Relaxed surfaces of Fe3Sn7 (Im-3m)

Miller indices refer to the conventional cell with roughly a = 9.3 Å. A slab's termination, or an adsorbate's site, needn't be the most stable one. Unless it was free, the lattice is the bulk crystal's, which may come from another functional.

A (100) slab with Sn10 beyond the crystal's formula (Fe12Sn38), relaxed in r2SCAN:
50
Lattice="9.4501 0 0 0 9.4501 0 0 0 25.3629" pbc="T T F"
Sn 3.252 3.252 7.068
Sn 6.198 3.252 7.068
Sn 3.252 6.198 7.068
Sn 6.198 6.198 7.068
Sn 4.725 0 7.902
Sn 0 4.725 7.902
Sn 1.587 1.587 8.876
Sn 7.863 1.587 8.876
Sn 1.587 7.863 8.876
Sn 7.863 7.863 8.876
Fe 4.725 4.725 9.129
Sn 4.725 2.351 10.136
Sn 2.351 4.725 10.136
Sn 7.099 4.725 10.136
Sn 4.725 7.099 10.136
Fe 3.481 0 10.35
Fe 5.969 0 10.35
Fe 0 3.481 10.35
Fe 0 5.969 10.35
Fe 4.725 4.725 11.639
Sn 1.533 1.533 11.881
Sn 7.917 1.533 11.881
Sn 1.533 7.917 11.881
Sn 7.917 7.917 11.881
Sn 4.725 0 12.681
Sn 0 4.725 12.681
Sn 3.192 3.192 13.479
Sn 6.258 3.192 13.479
Sn 3.192 6.258 13.479
Sn 6.258 6.258 13.479
Fe 0 0 13.723
Fe 4.725 1.244 15.011
Fe 1.244 4.725 15.011
Fe 8.206 4.725 15.011
Fe 4.725 8.206 15.011
Sn 2.374 0 15.227
Sn 7.076 0 15.227
Sn 0 2.374 15.227
Sn 0 7.076 15.227
Fe 0 0 16.234
Sn 3.137 3.137 16.484
Sn 6.313 3.137 16.484
Sn 3.137 6.313 16.484
Sn 6.313 6.313 16.484
Sn 4.725 0 17.459
Sn 0 4.725 17.459
Sn 1.474 1.474 18.294
Sn 7.976 1.474 18.294
Sn 1.474 7.976 18.294
Sn 7.976 7.976 18.294

A (100) slab with Sn18 beyond the crystal's formula (Fe24Sn74), relaxed in r2SCAN:
98
Lattice="9.4501 0 0 0 18.9001 0 0 0 25.3629" pbc="T T F"
Sn 1.737 8.458 6.977
Sn 7.583 10.364 7.032
Sn 1 11.319 7.026
Sn 8.352 7.449 7.077
Sn 1.316 17.568 7.084
Sn 7.803 17.902 7.314
Sn 1.342 1.717 7.419
Sn 9.353 14.205 7.774
Sn 5.051 0.471 7.902
Sn 9.294 4.455 7.871
Sn 4.646 9.527 7.865
Sn 6.414 12.954 8.325
Sn 6.429 3.323 8.419
Sn 3.267 12.481 8.821
Sn 3.011 6.396 8.921
Sn 3.143 15.832 8.908
Sn 6.269 6.299 9
Fe 9.395 9.431 9.021
Sn 6.404 15.871 8.952
Sn 3.355 3.165 9.099
Fe 0.095 0.023 9.198
Sn 9.408 7.03 10.019
Sn 0.047 11.821 10.039
Sn 0.059 16.502 10.045
Sn 2.493 0.003 10.074
Sn 2.33 9.376 10.071
Sn 7.03 9.429 10.085
Fe 1.341 14.158 10.222
Sn 7.146 0.01 10.254
Sn 0.139 2.369 10.329
Fe 1.303 4.736 10.27
Fe 4.717 8.098 10.294
Fe 8.278 14.14 10.31
Fe 4.795 17.627 10.334
Fe 8.264 4.669 10.441
Fe 4.655 10.561 10.368
Fe 4.815 1.202 10.505
Sn 6.464 12.365 11.33
Fe 9.428 9.421 11.493
Sn 6.602 2.898 11.566
Fe 0.068 18.876 11.654
Sn 3.386 12.517 11.888
Sn 3.253 15.66 11.903
Sn 3.273 6.151 11.969
Sn 6.427 15.443 11.977
Sn 3.52 3.005 12.115
Sn 6.426 5.956 12.053
Sn 0.076 14.3 12.603
Sn 0.169 4.876 12.679
Sn 4.556 9.296 12.674
Sn 4.65 18.771 12.751
Sn 1.205 11.167 13.239
Sn 7.749 8.215 13.3
Sn 1.452 8.021 13.385
Sn 7.749 17.629 13.376
Sn 1.339 1.655 13.465
Sn 1.472 17.413 13.45
Fe 4.657 14.196 13.698
Sn 7.574 11.273 13.787
Fe 4.747 4.75 13.861
Sn 7.711 1.807 14.025
Fe 9.36 12.97 14.849
Fe 5.911 9.503 14.912
Fe 5.897 0.032 15.044
Fe 0.07 3.611 14.986
Sn 4.587 11.803 15.025
Fe 9.38 15.445 15.019
Fe 3.384 0.013 15.13
Fe 0.008 6.073 15.06
Fe 3.422 9.436 15.084
Sn 7.03 14.162 15.099
Sn 4.678 2.35 15.314
Sn 7.145 4.743 15.268
Sn 2.395 4.796 15.282
Sn 4.767 7.141 15.335
Sn 2.232 14.169 15.28
Sn 4.666 16.57 15.308
Fe 4.631 14.149 16.154
Fe 4.78 4.741 16.333
Sn 1.371 11.007 16.256
Sn 1.713 7.776 16.433
Sn 7.907 7.873 16.353
Sn 1.583 17.24 16.446
Sn 7.771 17.201 16.4
Sn 1.457 1.69 16.533
Sn 7.745 10.851 16.932
Sn 7.76 1.217 17.029
Sn 0.079 4.645 17.489
Sn 4.882 9.719 17.483
Sn 9.123 13.701 17.452
Sn 4.821 18.868 17.579
Sn 3.383 12.457 17.935
Sn 6.371 15.172 18.04
Sn 3.724 2.854 18.326
Sn 6.592 3.811 18.322
Sn 5.822 6.726 18.277
Sn 3.41 15.504 18.272
Sn 2.989 5.716 18.378

A (100) slab with Sn18 beyond the crystal's formula (Fe24Sn74), relaxed in r2SCAN:
98
Lattice="9.4501 0 0 0 18.9001 0 0 0 25.3629" pbc="T T F"
Sn 1.458 1.494 7.043
Sn 7.992 1.494 7.043
Sn 1.46 17.441 7.028
Sn 7.99 17.441 7.028
Sn 1.477 7.971 7.069
Sn 7.974 7.971 7.069
Sn 1.476 10.914 7.06
Sn 7.975 10.914 7.06
Sn 0 14.275 7.847
Sn 0 4.654 7.908
Sn 4.725 9.412 7.896
Sn 3.16 6.267 8.831
Sn 6.29 6.267 8.831
Sn 3.127 3.074 8.933
Sn 6.323 3.074 8.933
Sn 3.134 12.608 8.861
Sn 6.316 12.608 8.861
Sn 3.133 15.828 8.893
Sn 6.317 15.828 8.893
Fe 0 0.008 9.121
Fe 0 9.432 9.123
Sn 2.467 0.001 9.878
Sn 6.983 0.001 9.878
Sn 0 7.051 10.125
Sn 2.376 9.443 10.126
Sn 7.074 9.443 10.126
Sn 0 11.842 10.062
Sn 0 2.351 10.185
Sn 0 16.557 10.16
Fe 4.725 10.715 10.328
Fe 1.242 14.204 10.283
Fe 8.208 14.204 10.283
Fe 1.251 4.702 10.351
Fe 8.199 4.702 10.351
Fe 4.725 8.227 10.367
Fe 4.725 1.276 10.469
Fe 4.725 17.635 10.47
Fe 0 0.006 11.602
Fe 0 9.433 11.622
Sn 3.194 6.299 11.839
Sn 6.256 6.299 11.839
Sn 3.18 3.234 11.937
Sn 6.27 3.234 11.937
Sn 3.185 12.663 11.866
Sn 6.265 12.663 11.866
Sn 3.186 15.689 11.9
Sn 6.264 15.689 11.9
Sn 0 14.174 12.622
Sn 4.725 0.002 12.74
Sn 0 4.694 12.679
Sn 4.725 9.481 12.683
Sn 1.544 10.94 13.426
Sn 7.906 10.94 13.426
Sn 1.54 1.511 13.498
Sn 7.91 1.511 13.498
Sn 1.531 7.876 13.522
Sn 7.919 7.876 13.522
Sn 1.539 17.386 13.46
Sn 7.911 17.386 13.46
Fe 4.725 4.743 13.74
Fe 4.725 14.17 13.76
Fe 0 12.9 14.893
Fe 0 15.441 14.891
Fe 0 3.461 15.033
Fe 0 5.949 14.995
Fe 3.474 9.474 15.01
Fe 5.976 9.474 15.01
Fe 3.483 18.872 15.078
Fe 5.967 18.872 15.078
Sn 2.349 4.732 15.236
Sn 7.101 4.732 15.236
Sn 4.725 7.125 15.236
Sn 4.725 11.825 15.178
Sn 4.725 16.519 15.202
Sn 4.725 2.334 15.3
Sn 2.257 14.175 15.484
Sn 7.193 14.175 15.484
Fe 4.725 4.744 16.238
Fe 4.725 14.168 16.24
Sn 1.598 11.102 16.43
Sn 7.852 11.102 16.43
Sn 1.59 1.568 16.502
Sn 7.86 1.568 16.502
Sn 1.564 7.909 16.53
Sn 7.886 7.909 16.53
Sn 1.592 17.248 16.467
Sn 7.858 17.248 16.467
Sn 0 4.765 17.466
Sn 4.725 9.521 17.453
Sn 4.725 18.8 17.515
Sn 3.25 3.263 18.302
Sn 6.2 3.263 18.302
Sn 3.249 6.206 18.293
Sn 6.201 6.206 18.293
Sn 3.267 12.682 18.319
Sn 6.183 12.682 18.319
Sn 3.265 15.635 18.334
Sn 6.185 15.635 18.334

A (100) slab with FeSn19 beyond the crystal's formula (Fe34Sn96, net moment 25.8 μB), relaxed in r2SCAN:
130
Lattice="13.3644 0 0 0 13.3644 0 0 0 30.0639" pbc="T T F"
Sn 4.609 0 7.152
Sn 8.756 0 7.152
Sn 6.682 2.073 7.152
Sn 6.682 11.291 7.152
Sn 3.014 3.669 7.954
Sn 10.351 3.669 7.954
Sn 3.014 9.696 7.954
Sn 10.351 9.696 7.954
Sn 0 2.465 8.547
Sn 4.217 6.682 8.547
Sn 9.147 6.682 8.547
Sn 0 10.899 8.547
Sn 2.152 0 8.882
Sn 11.212 0 8.882
Sn 6.682 4.53 8.882
Sn 6.682 8.834 8.882
Fe 6.682 0 9.211
Sn 4.974 1.708 10.078
Sn 8.39 1.708 10.078
Sn 4.974 11.657 10.078
Sn 8.39 11.657 10.078
Sn 1.638 5.044 10.308
Sn 11.726 5.044 10.308
Sn 1.638 8.321 10.308
Sn 11.726 8.321 10.308
Fe 2.449 2.47 10.398
Fe 10.916 2.47 10.398
Fe 4.212 4.234 10.398
Fe 9.152 4.234 10.398
Fe 4.212 9.131 10.398
Fe 9.152 9.131 10.398
Fe 2.449 10.895 10.398
Fe 10.916 10.895 10.398
Sn 0 2.228 11.633
Fe 0 6.682 11.586
Sn 4.454 6.682 11.633
Sn 8.91 6.682 11.633
Sn 0 11.136 11.633
Fe 6.682 0 11.676
Sn 2.118 0 11.889
Sn 11.246 0 11.889
Sn 6.682 4.564 11.889
Sn 6.682 8.8 11.889
Sn 3.347 3.335 12.721
Sn 10.018 3.335 12.721
Sn 3.347 10.029 12.721
Sn 10.018 10.029 12.721
Sn 4.495 0 13.51
Sn 8.869 0 13.51
Sn 6.682 2.187 13.51
Sn 0 4.467 13.511
Sn 2.216 6.682 13.511
Sn 11.149 6.682 13.511
Sn 0 8.898 13.511
Sn 6.682 11.177 13.51
Fe 0 0 13.754
Fe 6.682 6.682 13.754
Sn 1.668 1.708 15.032
Sn 11.696 1.708 15.032
Fe 4.246 2.436 15.032
Fe 9.118 2.436 15.032
Fe 2.411 4.271 15.032
Fe 10.953 4.271 15.032
Sn 4.974 5.014 15.032
Sn 8.391 5.014 15.032
Sn 4.974 8.351 15.032
Sn 8.391 8.351 15.032
Fe 2.411 9.093 15.032
Fe 10.953 9.093 15.032
Fe 4.246 10.928 15.032
Fe 9.118 10.928 15.032
Sn 1.668 11.656 15.032
Sn 11.696 11.656 15.032
Fe 0 0 16.31
Fe 6.682 6.682 16.31
Sn 4.495 0 16.554
Sn 8.869 0 16.554
Sn 6.682 2.187 16.554
Sn 0 4.467 16.553
Sn 2.216 6.682 16.553
Sn 11.149 6.682 16.553
Sn 0 8.898 16.553
Sn 6.682 11.177 16.554
Sn 3.347 3.335 17.343
Sn 10.018 3.335 17.343
Sn 3.347 10.029 17.343
Sn 10.018 10.029 17.343
Sn 2.118 0 18.175
Sn 11.246 0 18.175
Sn 6.682 4.564 18.175
Sn 6.682 8.8 18.175
Fe 6.682 0 18.388
Sn 0 2.228 18.431
Sn 4.454 6.682 18.431
Sn 8.91 6.682 18.431
Sn 0 11.136 18.431
Fe 0 6.682 18.478
Fe 2.449 2.47 19.666
Fe 10.916 2.47 19.666
Fe 4.212 4.234 19.666
Fe 9.152 4.234 19.666
Fe 4.212 9.131 19.666
Fe 9.152 9.131 19.666
Fe 2.449 10.895 19.666
Fe 10.916 10.895 19.666
Sn 1.638 5.044 19.756
Sn 11.726 5.044 19.756
Sn 1.638 8.321 19.756
Sn 11.726 8.321 19.756
Sn 4.974 1.708 19.986
Sn 8.39 1.708 19.986
Sn 4.974 11.657 19.986
Sn 8.39 11.657 19.986
Fe 6.682 0 20.853
Sn 2.152 0 21.182
Sn 11.212 0 21.182
Sn 6.682 4.53 21.182
Sn 6.682 8.834 21.182
Sn 0 2.465 21.517
Sn 4.217 6.682 21.517
Sn 9.147 6.682 21.517
Sn 0 10.899 21.517
Sn 3.014 3.669 22.11
Sn 10.351 3.669 22.11
Sn 3.014 9.696 22.11
Sn 10.351 9.696 22.11
Sn 4.609 0 22.912
Sn 8.756 0 22.912
Sn 6.682 2.073 22.912
Sn 6.682 11.291 22.912

A (100) slab with FeSn21 beyond the crystal's formula (Fe34Sn98, net moment 23.2 μB), relaxed in r2SCAN:
132
Lattice="13.3644 0 0 0 13.3644 0 0 0 30.0639" pbc="T T F"
Sn 4.616 0 7.12
Sn 8.749 0 7.12
Sn 6.682 2.062 7.121
Sn 6.682 11.302 7.121
Sn 2.898 3.784 7.95
Sn 10.466 3.784 7.95
Sn 2.893 9.576 7.949
Sn 10.471 9.576 7.949
Sn 0 6.686 8.211
Sn 0 2.39 8.563
Sn 4.295 6.682 8.561
Sn 9.07 6.682 8.561
Sn 0 10.979 8.559
Sn 2.204 -0.001 8.89
Sn 11.161 -0.001 8.89
Sn 6.682 4.479 8.889
Sn 6.682 8.885 8.888
Fe 6.682 0.001 9.193
Sn 4.972 1.71 10.059
Sn 8.393 1.71 10.059
Sn 4.971 11.652 10.056
Sn 8.393 11.652 10.056
Fe 2.441 2.47 10.385
Fe 10.923 2.47 10.385
Fe 4.209 4.24 10.385
Fe 9.155 4.24 10.385
Sn 1.628 5.05 10.369
Sn 11.736 5.05 10.369
Sn 1.63 8.31 10.371
Sn 11.734 8.31 10.371
Fe 4.21 9.121 10.384
Fe 9.154 9.121 10.384
Fe 2.441 10.89 10.385
Fe 10.923 10.89 10.385
Fe 6.682 0 11.656
Sn 0 2.216 11.655
Fe 0 6.682 11.693
Sn 4.465 6.681 11.654
Sn 8.899 6.681 11.654
Sn 0 11.145 11.652
Sn 6.682 4.552 11.891
Sn 6.682 8.81 11.89
Sn 2.13 13.362 11.891
Sn 11.235 13.362 11.891
Sn 3.359 3.323 12.709
Sn 10.006 3.323 12.709
Sn 3.361 10.041 12.707
Sn 10.003 10.041 12.707
Sn 4.5 0.002 13.511
Sn 8.865 0.002 13.511
Sn 6.682 2.183 13.514
Sn 0 4.466 13.519
Sn 2.217 6.683 13.519
Sn 11.147 6.683 13.519
Sn 0 8.899 13.52
Sn 6.682 11.182 13.508
Fe 0 0 13.752
Fe 6.682 6.682 13.752
Sn 1.669 1.701 15.032
Sn 11.695 1.701 15.032
Fe 4.245 2.438 15.033
Fe 9.12 2.438 15.033
Fe 2.42 4.263 15.033
Fe 10.945 4.263 15.033
Sn 4.981 5.013 15.032
Sn 8.383 5.013 15.032
Sn 4.981 8.351 15.031
Sn 8.383 8.351 15.031
Fe 2.42 9.101 15.031
Fe 10.945 9.101 15.031
Fe 4.245 10.926 15.031
Fe 9.12 10.926 15.031
Sn 1.669 11.664 15.032
Sn 11.695 11.664 15.032
Fe 0 0 16.312
Fe 6.682 6.682 16.312
Sn 0 4.465 16.544
Sn 2.217 6.682 16.545
Sn 11.147 6.682 16.545
Sn 0 8.899 16.545
Sn 6.682 2.182 16.556
Sn 6.682 11.181 16.55
Sn 4.5 13.363 16.553
Sn 8.865 13.363 16.553
Sn 3.361 3.324 17.357
Sn 10.003 3.324 17.357
Sn 3.359 10.041 17.355
Sn 10.006 10.041 17.355
Sn 2.13 0.002 18.173
Sn 11.235 0.002 18.173
Sn 6.682 4.554 18.174
Sn 6.682 8.813 18.173
Fe 6.682 0 18.408
Sn 0 2.22 18.411
Fe 0 6.683 18.371
Sn 4.465 6.684 18.41
Sn 8.899 6.684 18.41
Sn 0 11.149 18.409
Fe 2.441 2.474 19.679
Fe 10.923 2.474 19.679
Fe 4.21 4.243 19.68
Fe 9.154 4.243 19.68
Sn 1.63 5.054 19.693
Sn 11.734 5.054 19.693
Sn 1.628 8.314 19.695
Sn 11.736 8.314 19.695
Fe 4.209 9.124 19.679
Fe 9.155 9.124 19.679
Fe 2.441 10.894 19.679
Fe 10.923 10.894 19.679
Sn 4.971 1.713 20.008
Sn 8.393 1.713 20.008
Sn 4.972 11.654 20.005
Sn 8.393 11.654 20.005
Fe 6.682 -0.001 20.871
Sn 2.204 0.001 21.174
Sn 11.161 0.001 21.174
Sn 6.682 4.48 21.176
Sn 6.682 8.886 21.175
Sn 0 2.385 21.504
Sn 4.295 6.683 21.503
Sn 9.07 6.683 21.503
Sn 0 10.975 21.501
Sn 0 6.678 21.853
Sn 2.893 3.788 22.115
Sn 10.471 3.788 22.115
Sn 2.898 9.58 22.114
Sn 10.466 9.58 22.114
Sn 4.616 0 22.943
Sn 8.749 0 22.943
Sn 6.682 2.063 22.943
Sn 6.682 11.302 22.943

A (100) slab with Sn22 beyond the crystal's formula (Fe24Sn78), relaxed in r2SCAN:
102
Lattice="9.4501 0 0 0 18.9001 0 0 0 28.3831" pbc="T T F"
Sn 1.355 12.635 7.253
Sn 0.933 7.396 8.404
Sn 7.607 8.428 8.48
Sn 8.418 17.054 8.545
Sn 1.799 17.949 8.494
Sn 7.502 1.023 8.554
Sn 0.948 1.869 8.632
Sn 8.359 11.278 8.63
Sn 1.93 10.143 8.718
Sn 4.601 0.175 9.421
Sn 9.393 4.65 9.401
Sn 4.796 9.487 9.39
Sn 9.432 14.263 9.356
Sn 3.058 13.14 9.764
Sn 3.354 3.196 10.051
Sn 6.142 12.506 10.349
Sn 3.017 6.269 10.421
Sn 6.361 6.36 10.43
Sn 6.358 3.098 10.466
Fe 0.003 9.43 10.529
Sn 6.302 15.834 10.456
Sn 3.005 16.007 10.465
Fe 9.427 0.035 10.579
Sn 9.435 7.046 11.529
Sn 7.017 0.01 11.558
Sn 7.082 9.331 11.631
Sn 9.371 16.53 11.602
Sn 9.399 2.372 11.711
Sn 2.362 9.387 11.707
Sn 9.354 11.789 11.659
Sn 2.317 18.886 11.741
Fe 8.124 4.721 11.809
Fe 4.665 8.044 11.797
Fe 1.172 14.143 11.797
Fe 8.086 14.121 11.788
Fe 4.708 17.629 11.836
Fe 1.163 4.703 11.921
Fe 4.758 10.521 11.871
Fe 4.639 1.205 11.962
Sn 2.92 12.327 12.775
Fe 9.44 9.41 13.032
Sn 2.863 2.919 13.077
Fe 9.376 18.877 13.07
Sn 6.026 12.488 13.422
Sn 5.962 3.012 13.543
Sn 3.076 6.013 13.485
Sn 6.202 6.122 13.469
Sn 3.026 15.403 13.517
Sn 6.171 15.628 13.456
Sn 9.358 14.275 14.121
Sn 9.307 4.888 14.176
Sn 4.855 9.259 14.172
Sn 4.804 18.772 14.228
Sn 8.2 11.135 14.806
Sn 1.686 17.645 14.831
Sn 8.136 1.659 14.927
Sn 7.96 8.026 14.879
Sn 1.636 8.134 14.863
Sn 7.991 17.42 14.893
Fe 4.722 4.737 15.317
Sn 1.849 11.229 15.271
Fe 4.786 14.17 15.278
Sn 1.792 1.82 15.573
Fe 3.549 9.444 16.428
Fe 0.073 12.942 16.387
Fe 9.404 3.627 16.477
Fe 6.038 9.426 16.539
Fe 0.004 15.419 16.513
Fe 3.54 0.004 16.551
Fe 6.076 0.026 16.562
Sn 2.35 4.76 16.641
Fe 0.047 6.103 16.551
Sn 4.763 11.775 16.637
Sn 2.395 14.161 16.607
Sn 4.808 2.359 16.689
Sn 7.08 4.817 16.717
Sn 4.792 16.518 16.747
Sn 4.727 7.101 16.819
Sn 7.145 14.138 16.791
Fe 4.709 4.717 17.819
Fe 4.735 14.112 17.769
Sn 7.801 7.788 17.918
Sn 1.695 7.878 17.927
Sn 7.804 11.05 17.883
Sn 1.707 17.04 17.884
Sn 7.861 17.214 17.893
Sn 8.021 1.64 17.998
Sn 1.357 10.952 18.297
Sn 1.654 1.008 18.585
Sn 4.769 9.498 18.947
Sn 0.11 13.973 18.927
Sn 9.365 4.66 18.958
Sn 4.728 18.785 18.993
Sn 2.782 4.009 19.63
Sn 5.805 2.871 19.717
Sn 3.764 12.278 19.716
Sn 6.66 13.124 19.795
Sn 5.744 15.993 19.803
Sn 6.554 5.721 19.868
Sn 3.779 6.753 19.947
Sn 2.913 15.098 19.855
Sn 3.358 1.52 21.093

A (100) slab with FeSn17 beyond the crystal's formula (Fe34Sn94, net moment 25.2 μB), relaxed in r2SCAN:
128
Lattice="9.4501 0 0 0 18.9001 0 0 0 30.0639" pbc="T T F"
Sn 3.253 3.268 7.136
Sn 6.197 3.268 7.136
Sn 3.253 6.183 7.136
Sn 6.197 6.183 7.136
Sn 0 4.725 7.981
Sn 4.725 9.862 7.968
Sn 4.725 18.488 7.968
Sn 1.528 1.468 8.785
Sn 7.922 1.468 8.785
Sn 1.528 7.982 8.785
Sn 7.922 7.982 8.785
Sn 1.859 11.288 8.82
Sn 7.591 11.288 8.82
Sn 1.859 17.062 8.82
Sn 7.591 17.062 8.82
Fe 4.725 4.725 9.211
Sn 4.725 2.315 10.066
Sn 4.725 7.135 10.066
Sn 2.34 4.725 10.184
Sn 7.11 4.725 10.184
Sn 2.39 14.175 10.216
Sn 7.06 14.175 10.216
Sn 4.725 11.89 10.308
Fe 0 12.898 10.316
Fe 0 15.453 10.316
Sn 4.725 16.46 10.308
Fe 3.473 0.001 10.404
Fe 5.977 0.001 10.404
Fe 0 3.476 10.428
Fe 0 5.974 10.428
Fe 3.473 9.45 10.404
Fe 5.977 9.45 10.404
Fe 4.725 4.725 11.688
Fe 4.725 14.175 11.659
Sn 1.552 1.584 11.803
Sn 7.898 1.584 11.803
Sn 1.552 7.866 11.803
Sn 7.898 7.866 11.803
Sn 1.526 10.932 11.794
Sn 7.924 10.932 11.794
Sn 1.526 17.418 11.794
Sn 7.924 17.418 11.794
Sn 0 14.175 12.637
Sn 4.725 9.483 12.717
Sn 4.725 18.867 12.717
Sn 0 4.725 12.761
Sn 3.167 12.637 13.463
Sn 6.283 12.637 13.463
Sn 3.167 15.713 13.463
Sn 6.283 15.713 13.463
Sn 3.178 3.171 13.562
Sn 6.272 3.171 13.562
Sn 3.178 6.279 13.562
Sn 6.272 6.279 13.562
Fe 0 9.461 13.738
Fe 0 18.889 13.738
Sn 2.378 0 15.032
Sn 7.072 0 15.032
Fe 4.725 1.287 15.036
Sn 0 2.38 15.031
Sn 0 7.07 15.031
Fe 4.725 8.163 15.036
Sn 2.378 9.45 15.032
Sn 7.072 9.45 15.032
Fe 4.725 10.737 15.028
Sn 0 11.831 15.032
Fe 1.29 14.175 14.991
Fe 8.16 14.175 14.991
Sn 0 16.52 15.032
Fe 4.725 17.613 15.028
Fe 1.29 4.725 15.073
Fe 8.16 4.725 15.073
Fe 0 0.011 16.326
Fe 0 9.439 16.326
Sn 3.178 12.621 16.502
Sn 6.272 12.621 16.502
Sn 3.178 15.729 16.502
Sn 6.272 15.729 16.502
Sn 3.167 3.187 16.601
Sn 6.283 3.187 16.601
Sn 3.167 6.263 16.601
Sn 6.283 6.263 16.601
Sn 4.725 0.033 17.347
Sn 4.725 9.417 17.347
Sn 0 14.175 17.303
Sn 0 4.725 17.427
Sn 1.526 1.482 18.27
Sn 7.924 1.482 18.27
Sn 1.526 7.968 18.27
Sn 7.924 7.968 18.27
Sn 1.552 11.034 18.261
Sn 7.898 11.034 18.261
Sn 1.552 17.316 18.261
Sn 7.898 17.316 18.261
Fe 4.725 4.725 18.405
Fe 4.725 14.175 18.376
Fe 0 12.926 19.636
Fe 0 15.424 19.636
Fe 3.473 -0.001 19.66
Fe 5.977 -0.001 19.66
Fe 0 3.448 19.748
Fe 0 6.002 19.748
Fe 3.473 9.451 19.66
Fe 5.977 9.451 19.66
Sn 4.725 2.44 19.756
Sn 2.39 4.725 19.848
Sn 7.06 4.725 19.848
Sn 4.725 7.01 19.756
Sn 2.34 14.175 19.88
Sn 7.11 14.175 19.88
Sn 4.725 11.765 19.998
Sn 4.725 16.585 19.998
Fe 4.725 14.175 20.853
Sn 1.859 1.838 21.244
Sn 7.591 1.838 21.244
Sn 1.859 7.612 21.244
Sn 7.591 7.612 21.244
Sn 1.528 10.918 21.279
Sn 7.922 10.918 21.279
Sn 1.528 17.433 21.279
Sn 7.922 17.433 21.279
Sn 4.725 0.412 22.096
Sn 4.725 9.038 22.096
Sn 0 14.175 22.083
Sn 3.253 12.718 22.928
Sn 6.197 12.718 22.928
Sn 3.253 15.633 22.928
Sn 6.197 15.633 22.928

A (100) slab with Sn8 beyond the crystal's formula (Fe12Sn36), relaxed in r2SCAN:
48
Lattice="9.4501 0 0 0 9.4501 0 0 0 25.3629" pbc="T T F"
Sn 1.257 1.257 6.984
Sn 7.733 1.234 7.335
Sn 1.234 7.733 7.335
Sn 9.159 5.014 7.828
Sn 5.014 9.159 7.828
Sn 6.273 6.273 8.327
Sn 3.024 3.024 8.885
Sn 6.295 3.26 9.01
Sn 3.26 6.295 9.01
Fe 0.03 0.03 9.138
Sn 9.438 2.432 10.002
Sn 2.432 9.438 10.002
Sn 7.091 0.037 10.195
Sn 0.037 7.091 10.195
Fe 4.742 1.301 10.256
Fe 1.301 4.742 10.256
Fe 8.267 4.76 10.416
Fe 4.76 8.267 10.416
Sn 6.54 6.54 11.445
Fe 0.047 0.047 11.578
Sn 3.26 3.26 11.916
Sn 6.424 3.471 12.03
Sn 3.471 6.424 12.03
Sn 4.583 0.14 12.679
Sn 0.14 4.583 12.679
Sn 7.751 1.253 13.326
Sn 1.253 7.751 13.326
Sn 1.463 1.463 13.441
Fe 4.678 4.678 13.778
Sn 7.632 7.632 13.909
Fe 9.415 5.908 14.94
Fe 5.908 9.415 14.94
Fe 9.433 3.425 15.101
Fe 3.425 9.433 15.101
Sn 7.084 4.688 15.162
Sn 4.688 7.084 15.162
Sn 4.737 2.293 15.354
Sn 2.293 4.737 15.354
Fe 4.696 4.696 16.218
Sn 7.875 1.468 16.346
Sn 1.468 7.875 16.346
Sn 1.703 1.703 16.471
Sn 7.904 7.904 17.026
Sn 9.164 5.016 17.529
Sn 5.016 9.164 17.529
Sn 6.443 3.496 18.025
Sn 3.496 6.443 18.025
Sn 3.469 3.469 18.374

A (100) slab with Sn8 beyond the crystal's formula (Fe12Sn36), relaxed in r2SCAN:
48
Lattice="9.4501 0 0 0 9.4501 0 0 0 25.3629" pbc="T T F"
Sn 1.476 1.454 7.052
Sn 7.974 1.454 7.052
Sn 1.476 7.996 7.052
Sn 7.974 7.996 7.052
Sn 4.725 0 7.898
Sn 3.134 3.135 8.857
Sn 6.316 3.135 8.857
Sn 3.134 6.315 8.857
Sn 6.316 6.315 8.857
Fe 0 0 9.141
Sn 0 2.467 9.938
Sn 0 6.983 9.938
Sn 2.37 0 10.152
Sn 7.08 0 10.152
Fe 4.725 1.24 10.335
Fe 4.725 8.21 10.335
Fe 1.4 4.725 10.447
Fe 8.05 4.725 10.447
Fe 0 0 11.595
Sn 3.198 3.183 11.873
Sn 6.252 3.183 11.873
Sn 3.198 6.267 11.873
Sn 6.252 6.267 11.873
Sn 4.725 0 12.702
Sn 0 4.725 12.66
Sn 1.527 1.542 13.489
Sn 7.923 1.542 13.489
Sn 1.527 7.908 13.489
Sn 7.923 7.908 13.489
Fe 4.725 4.725 13.767
Fe 3.325 0 14.915
Fe 6.125 0 14.915
Fe 0 3.485 15.027
Fe 0 5.965 15.027
Sn 2.355 4.725 15.211
Sn 7.095 4.725 15.211
Sn 4.725 2.258 15.425
Sn 4.725 7.192 15.425
Fe 4.725 4.725 16.221
Sn 1.591 1.59 16.505
Sn 7.859 1.59 16.505
Sn 1.591 7.86 16.505
Sn 7.859 7.86 16.505
Sn 0 4.725 17.465
Sn 3.249 3.271 18.311
Sn 6.201 3.271 18.311
Sn 3.249 6.179 18.311
Sn 6.201 6.179 18.311

A (100) slab with Sn12 beyond the crystal's formula (Fe12Sn40), relaxed in r2SCAN:
52
Lattice="9.4501 0 0 0 9.4501 0 0 0 25.8057" pbc="T T F"
Sn 4.725 4.725 7.081
Sn 1.442 1.442 7.262
Sn 8.008 1.442 7.262
Sn 1.442 8.008 7.262
Sn 8.008 8.008 7.262
Sn 4.725 0 8.141
Sn 0 4.725 8.141
Sn 3.096 3.096 9.007
Sn 6.354 3.096 9.007
Sn 3.096 6.354 9.007
Sn 6.354 6.354 9.007
Fe 0 0 9.404
Sn 2.383 0 10.397
Sn 7.067 0 10.397
Sn 0 2.383 10.397
Sn 0 7.067 10.397
Fe 4.725 1.253 10.58
Fe 1.253 4.725 10.58
Fe 8.197 4.725 10.58
Fe 4.725 8.197 10.58
Fe 0 0 11.884
Sn 3.181 3.181 12.032
Sn 6.27 3.181 12.032
Sn 3.181 6.27 12.032
Sn 6.27 6.27 12.032
Sn 4.725 0 12.902
Sn 0 4.725 12.902
Sn 1.544 1.544 13.772
Sn 7.906 1.544 13.772
Sn 1.544 7.906 13.772
Sn 7.906 7.906 13.772
Fe 4.725 4.725 13.92
Fe 3.472 0 15.224
Fe 5.978 0 15.224
Fe 0 3.472 15.224
Fe 0 5.978 15.224
Sn 4.725 2.342 15.407
Sn 2.342 4.725 15.407
Sn 7.108 4.725 15.407
Sn 4.725 7.108 15.407
Fe 4.725 4.725 16.4
Sn 1.629 1.629 16.798
Sn 7.821 1.629 16.798
Sn 1.629 7.821 16.798
Sn 7.821 7.821 16.798
Sn 4.725 0 17.663
Sn 0 4.725 17.663
Sn 3.283 3.283 18.542
Sn 6.167 3.283 18.542
Sn 3.283 6.167 18.542
Sn 6.167 6.167 18.542
Sn 0 0 18.723
